Relaxed surfaces of MgAl2O4 (Cmcm)

Miller indices refer to the conventional cell with roughly a = 2.8 Å, b = 9.2 Å, c = 9.4 Å. A slab's termination, or an adsorbate's site, needn't be the most stable one. Unless it was free, the lattice is the bulk crystal's, which may come from another functional.

A (130) slab (20 Al, 10 Mg and 40 O atoms), relaxed in r2SCAN:
70
Lattice="6.1859 0 0 0 9.3585 0 0 0 23.9867" pbc="T T F"
O 0.28 2.34 7.051
Mg 4.406 2.34 7.288
O 2.749 0.987 7.441
O 2.749 3.692 7.441
Al 0.897 0.762 7.733
Al 0.897 3.918 7.733
O 5.225 0.079 7.936
O 5.225 4.6 7.936
Al 3.421 5.259 8.097
Al 3.421 8.779 8.097
O 1.526 5.66 8.219
O 4.05 7.019 8.234
O 1.526 8.378 8.219
Mg 6.146 7.019 8.409
Mg 2.617 2.34 9.297
O 4.616 2.34 9.267
O 0.906 1.058 9.578
O 0.906 3.621 9.578
Al 5.234 0.684 9.736
Al 5.234 3.995 9.736
O 3.383 4.728 9.943
O 3.383 9.31 9.943
Al 1.536 5.36 10.106
Al 1.536 8.678 10.106
O 5.881 5.718 10.314
O 5.881 8.319 10.314
Mg 4.188 7.019 10.532
O 2.165 7.019 10.592
O 2.77 2.34 11.294
Mg 0.745 2.34 11.359
O 5.216 1.026 11.604
O 5.216 3.653 11.604
Al 3.368 0.68 11.808
Al 3.368 3.999 11.808
O 1.527 0 11.993
O 1.527 4.679 11.993
Al 5.872 5.36 12.178
Al 5.872 8.678 12.178
O 4.023 5.705 12.383
O 4.023 8.332 12.383
Mg 2.309 7.019 12.628
O 0.283 7.019 12.693
O 0.889 2.34 13.395
Mg 5.052 2.34 13.455
O 3.359 1.039 13.672
O 3.359 3.64 13.672
Al 1.518 0.68 13.88
Al 1.518 3.999 13.88
O 5.856 0.048 14.043
O 5.856 4.631 14.043
Al 4.005 5.363 14.251
Al 4.005 8.675 14.251
O 2.148 5.738 14.408
O 2.148 8.3 14.408
Mg 0.437 7.019 14.689
O 4.624 7.019 14.72
Mg 3.093 2.34 15.578
O 1.528 0.981 15.767
O 5.19 2.34 15.753
O 1.528 3.699 15.767
Al 5.819 0.58 15.889
Al 5.819 4.1 15.889
O 4.015 4.759 16.05
O 4.015 9.279 16.05
Al 2.157 5.441 16.254
Al 2.157 8.597 16.254
O 0.305 5.667 16.546
O 0.305 8.371 16.546
Mg 4.833 7.019 16.698
O 2.774 7.019 16.935

A (131) slab (24 Al, 12 Mg and 48 O atoms), relaxed in r2SCAN with the first 32 atoms held:
84
Lattice="6.1859 0 0 1.8636 9.5809 0 0 0 26.1586" pbc="T T F"
O 5.883 4.833 10.98
Mg 0.775 1.332 11.214
O 2.786 1.342 11.169
O 7.084 9.571 11.219
Al 5.234 9.191 11.333
Al 1.547 7.772 11.427
O 3.39 8.482 11.38
Mg 4.143 6.05 11.546
O 5.883 7.392 11.541
O 2.131 6.04 11.59
O 5.221 2.55 11.78
Al 3.371 2.847 12.043
O 1.527 3.471 12.382
Al 5.869 4.096 12.722
O 4.019 4.393 12.984
O 0.923 0.903 13.174
Mg 5.097 0.893 13.219
O 5.221 9.131 13.224
Al 3.371 8.752 13.338
Al 5.869 7.333 13.432
O 7.713 8.042 13.385
O 4.019 6.953 13.546
Mg 2.279 5.61 13.551
O 6.453 5.601 13.595
O 3.357 2.11 13.785
Al 1.507 2.407 14.047
O 5.849 3.032 14.387
Al 4.005 3.657 14.727
O 2.155 3.954 14.989
Mg 3.233 0.453 15.223
O 5.245 0.463 15.179
O 3.357 8.692 15.228
O 6.481 2.301 7.03
O 2.753 0.857 7.123
Mg 4.428 2.173 7.269
O 5.939 7.171 7.281
Al 0.917 0.628 7.39
O 7.145 9.516 7.437
Mg 1.598 7.519 7.509
O 3.379 8.335 7.469
Al 5.239 8.771 7.458
O 2.785 3.453 7.745
Al 0.933 3.648 8.042
O 5.239 4.306 8.452
Al 3.428 4.828 8.753
O 1.554 5.276 8.812
Mg 5.92 6.252 9.079
O 0.926 0.488 9.244
O 4.649 1.797 9.212
Al 5.241 0.079 9.349
Mg 2.656 1.777 9.251
O 3.968 6.451 9.433
Al 3.422 8.218 9.416
O 5.22 8.95 9.371
O 1.587 7.871 9.519
O 0.925 2.996 9.782
Al 5.258 3.294 10.051
O 3.358 3.928 10.408
Al 1.523 4.566 10.722
Al 7.69 8.3 15.335
O 5.842 7.663 15.388
Mg 6.583 5.122 15.549
O 2.127 6.492 15.499
Al 3.996 6.876 15.453
O 4.592 5.144 15.622
O 1.539 1.662 15.772
Al 5.888 1.935 16.013
O 4.012 2.573 16.412
Al 2.212 3.293 16.776
O 6.539 3.54 16.96
O 7.682 8.184 17.235
O 3.983 7.212 17.321
Al 5.809 7.812 17.314
Mg 3.168 9.39 17.284
Al 2.094 6.422 17.363
O 5.224 9.563 17.574
O 5.887 1.132 17.708
O 2.74 4.805 17.659
Mg 4.762 4.794 17.696
O 6.435 6.133 17.673
Al 3.991 1.675 18.085
O 2.161 2.252 18.392
Al 6.565 2.565 18.488
O 4.943 2.994 19.044

A (001) slab (16 Al, 8 Mg and 32 O atoms), relaxed in r2SCAN:
56
Lattice="4.7848 0 0 -1.6062 5.3067 0 0 0 33.037" pbc="T T F"
O -0.155 1.568 7.188
O 0.722 4.739 7.618
Al 1.156 0.663 7.879
Al 0.483 3.05 7.934
O 2.042 2.237 8.243
Mg 3.537 1.13 8.913
O 0.374 0.12 9.429
O -0.349 2.825 9.516
Mg 2.672 3.639 9.772
O 1.147 4.672 10.741
O 1.941 2.04 10.837
Al 1.211 0.369 11.1
Al 0.371 2.992 11.185
O 3.557 3.98 11.781
O -0.386 1.331 11.879
Al 2.798 2.273 12.526
Al 2.009 4.964 12.503
O 2.022 0.586 12.854
O 1.215 3.28 12.872
Mg 0.563 1.615 14.149
O 3.555 2.531 14.174
Mg -0.216 4.28 14.199
O 2.761 5.171 14.174
O 2.019 0.611 15.484
O 1.213 3.264 15.488
Al 2.8 2.297 15.832
Al 2.004 4.95 15.832
O 4.381 1.326 16.52
O -1.202 3.981 16.517
Al 1.174 0.357 17.205
Al 0.378 3.01 17.205
O 1.966 2.043 17.549
O 1.16 4.696 17.553
Mg 3.394 1.027 18.838
O 0.418 0.136 18.863
O -0.376 2.776 18.863
Mg 2.616 3.691 18.888
O 1.964 2.027 20.165
O 1.157 4.721 20.183
Al 1.17 0.343 20.534
Al 0.381 3.034 20.511
O 3.564 3.976 21.158
O -0.378 1.326 21.256
Al 2.808 2.315 21.852
Al 1.968 4.937 21.937
O 1.238 3.266 22.2
O 2.031 0.635 22.296
Mg 0.507 1.668 23.265
O 3.528 2.481 23.521
O 2.805 5.187 23.608
Mg -0.358 4.177 24.124
O 1.136 3.069 24.794
Al 2.696 2.257 25.103
Al 2.022 4.643 25.158
O 2.456 0.567 25.419
O 3.334 3.739 25.849

A (130) slab (32 Al, 16 Mg and 64 O atoms), relaxed in r2SCAN with the first 44 atoms held:
112
Lattice="6.1859 0 0 0 9.3585 0 0 0 30.1438" pbc="T T F"
O 1.527 0 11.993
O 1.527 4.679 11.993
Al 5.869 5.362 12.191
Al 5.869 8.676 12.191
O 4.019 5.709 12.384
O 4.019 8.329 12.384
O 0.267 7.019 12.722
Mg 2.279 7.019 12.676
O 0.923 2.34 13.317
Mg 5.097 2.34 13.363
O 3.357 1.029 13.655
O 3.357 3.65 13.655
Al 1.507 0.683 13.848
Al 1.507 3.996 13.848
O 5.849 0 14.046
O 5.849 4.679 14.046
Al 4.005 5.362 14.244
Al 4.005 8.676 14.244
O 2.155 5.709 14.436
O 2.155 8.329 14.436
Mg 0.416 7.019 14.729
O 4.59 7.019 14.774
Mg 3.233 2.34 15.415
O 5.245 2.34 15.37
O 1.493 1.029 15.708
O 1.493 3.65 15.708
Al 5.829 0.683 15.9
Al 5.829 3.996 15.9
O 3.986 0 16.098
O 3.986 4.679 16.098
Al 2.142 5.362 16.296
Al 2.142 8.676 16.296
O 0.292 5.709 16.489
O 0.292 8.329 16.489
O 2.726 7.019 16.827
Mg 4.738 7.019 16.781
O 3.382 2.34 17.422
Mg 1.37 2.34 17.467
O 5.816 1.029 17.76
O 5.816 3.65 17.76
Al 3.966 0.683 17.953
Al 3.966 3.996 17.953
O 2.122 0 18.151
O 2.122 4.679 18.151
O 0.285 2.34 7.053
Mg 4.415 2.34 7.288
O 2.752 0.987 7.446
O 2.752 3.693 7.446
Al 0.898 0.758 7.737
Al 0.898 3.921 7.737
O 5.227 0.076 7.939
O 5.227 4.603 7.939
Al 3.42 5.263 8.103
Al 3.42 8.775 8.103
O 1.525 5.662 8.225
O 4.046 7.019 8.233
O 1.525 8.376 8.225
Mg 6.138 7.019 8.418
Mg 2.63 2.34 9.282
O 4.626 2.34 9.264
O 0.908 1.057 9.581
O 0.908 3.622 9.581
Al 5.236 0.68 9.738
Al 5.236 3.999 9.738
O 3.385 4.731 9.946
O 3.385 9.306 9.946
Al 1.533 5.365 10.114
Al 1.533 8.673 10.114
O 5.88 5.72 10.323
O 5.88 8.318 10.323
O 2.157 7.019 10.613
Mg 4.178 7.019 10.565
Mg 0.768 2.34 11.317
O 2.788 2.34 11.275
O 5.218 1.024 11.603
O 5.218 3.655 11.603
Al 3.368 0.677 11.801
Al 3.368 4.002 11.801
Al 0.281 5.356 18.343
Al 0.281 8.681 18.343
O 4.617 5.703 18.541
O 4.617 8.335 18.541
Mg 2.881 7.019 18.827
O 0.861 7.019 18.869
O 1.491 2.34 19.531
Mg 5.656 2.34 19.579
O 3.955 1.041 19.821
O 3.955 3.639 19.821
Al 2.116 0.686 20.03
Al 2.116 3.993 20.03
O 0.264 0.052 20.198
O 0.264 4.627 20.198
Al 4.599 5.359 20.406
Al 4.599 8.679 20.406
O 2.741 5.736 20.563
O 2.741 8.302 20.563
Mg 1.019 7.019 20.862
O 5.209 7.019 20.88
Mg 3.697 2.34 21.726
O 2.124 0.982 21.919
O 5.788 2.34 21.91
O 2.124 3.697 21.919
Al 0.229 0.584 22.041
Al 0.229 4.095 22.041
O 4.607 4.756 22.205
O 4.607 9.282 22.205
Al 2.75 5.437 22.407
Al 2.75 8.6 22.407
O 0.897 5.666 22.698
O 0.897 8.372 22.698
Mg 5.419 7.019 22.856
O 3.364 7.019 23.091
